Relaxed structures: Cu(001) on Y2SiO5(001) (X2 oxyorthosilicate structure)

The metal film is strained to fit the substrate, and the learned potential PET-MAD placed it. DFT then relaxed the substrate's upper half and the film's two nearest planes, with the rest of the film rigid.

The interface (32 Cu, 20 O, 4 Si and 8 Y atoms), relaxed in r2SCAN+rVV10:
64
Lattice="-2.8204 6.0694 0 -7.9408 0 0 0 0 26.2529" pbc="T T F"
O -3.826 5.822 5.5
Y -9.522 5.011 5.669
O -8.597 3.099 5.752
O -5.97 0.931 6.25
Y -2.025 1.644 6.514
O -5.805 4.149 6.462
Si -4.363 4.751 6.63
O -3.113 3.674 6.711
Si -5.326 0.547 7.696
Y -7.203 3.061 7.683
O -3.75 0.838 7.824
O -8.538 4.999 7.769
O -4.141 5.596 8.027
O -1.315 2.332 8.432
O -6.22 1.272 8.832
Y -2.437 4.365 9.018
Y -2.333 0.813 9.63
O -6.545 3.826 9.681
O -3.444 2.807 10.333
O -3.386 5.7 10.57
O -4.216 0.11 10.876
O -8.946 4.25 10.857
Si -7.365 4.554 10.867
Y -5.52 2.123 10.987
Si -0.362 0.348 12.014
O -1.668 1.352 12
O -6.568 4.048 12.206
O -6.9 1.007 12.297
Y -2.569 3.38 12.267
Y -3.218 0.002 12.977
O -4.162 2.043 13.003
O -3.665 5.244 13.089
Cu -4.348 2.447 14.94
Cu -3.433 4.906 15.103
Cu -7.548 1.127 15.186
Cu -6.673 3.426 15.19
Cu -9.024 4.042 15.242
Cu -5.265 0.191 15.302
Cu -1.969 1.795 15.321
Cu -5.758 5.625 15.569
Cu -5.983 1.817 17.008
Cu -2.694 3.38 17.016
Cu -4.978 3.979 17.03
Cu -9.726 5.617 17.038
Cu -1.259 0.271 17.101
Cu -3.665 1.157 17.1
Cu -8.295 2.553 17.066
Cu -7.388 4.817 17.131
Cu -5.258 0.294 18.926
Cu -7.595 1.052 18.926
Cu -1.992 1.811 18.926
Cu -4.33 2.57 18.926
Cu -6.668 3.328 18.926
Cu -9.006 4.087 18.926
Cu -3.403 4.846 18.926
Cu -5.74 5.604 18.926
Cu -1.287 0.294 20.706
Cu -3.625 1.052 20.706
Cu -5.963 1.811 20.706
Cu -8.3 2.57 20.706
Cu -2.697 3.328 20.706
Cu -5.035 4.087 20.706
Cu -7.373 4.846 20.706
Cu -9.711 5.604 20.706

The substrate's slab alone (20 O, 4 Si and 8 Y atoms), relaxed in r2SCAN+rVV10:
32
Lattice="-2.8204 6.0694 0 -7.9408 0 0 0 0 26.2529" pbc="T T F"
O -3.826 5.822 5.5
Y -9.522 5.011 5.669
O -8.597 3.099 5.752
O -5.97 0.931 6.25
Y -2.025 1.644 6.514
O -5.805 4.149 6.462
Si -4.363 4.751 6.63
O -3.113 3.674 6.711
Si -5.326 0.547 7.696
Y -7.203 3.061 7.683
O -3.75 0.838 7.824
O -8.538 4.999 7.769
O -4.141 5.596 8.027
O -1.315 2.332 8.432
O -6.22 1.272 8.832
Y -2.437 4.365 9.018
Y -2.341 0.82 9.632
O -6.615 3.752 9.757
O -3.503 2.805 10.244
O -3.487 5.618 10.628
O -4.192 0.084 10.855
O -9.008 4.284 10.864
Si -7.418 4.538 10.919
Y -5.558 2.046 10.982
Si -0.435 0.364 12.038
O -1.68 1.449 11.966
O -6.929 0.946 12.223
Y -2.791 3.458 12.167
O -6.699 4.119 12.324
O -4.146 1.977 12.905
Y -3.216 0.069 12.951
O -3.802 5.353 13.156

The strained film alone (32 Cu atoms), relaxed in r2SCAN+rVV10:
32
Lattice="-2.8204 6.0694 0 -7.9408 0 0 0 0 26.2529" pbc="T T F"
Cu -6.148 0.74 15.312
Cu -8.485 1.499 15.312
Cu -2.882 2.258 15.312
Cu -5.22 3.016 15.312
Cu -7.558 3.775 15.312
Cu -9.896 4.534 15.312
Cu -4.293 5.292 15.312
Cu -6.63 6.051 15.312
Cu -2.178 0.741 17.119
Cu -4.516 1.5 17.119
Cu -6.854 2.258 17.119
Cu -9.191 3.017 17.119
Cu -3.588 3.776 17.119
Cu -5.926 4.534 17.119
Cu -8.264 5.293 17.119
Cu -10.601 6.052 17.119
Cu -6.148 0.742 18.986
Cu -8.486 1.5 18.986
Cu -2.883 2.259 18.986
Cu -5.221 3.018 18.986
Cu -7.558 3.776 18.986
Cu -9.896 4.535 18.986
Cu -4.293 5.294 18.986
Cu -6.631 6.052 18.986
Cu -2.178 0.742 20.766
Cu -4.515 1.5 20.766
Cu -6.853 2.259 20.766
Cu -9.191 3.018 20.766
Cu -3.588 3.776 20.766
Cu -5.926 4.535 20.766
Cu -8.263 5.294 20.766
Cu -10.601 6.053 20.766
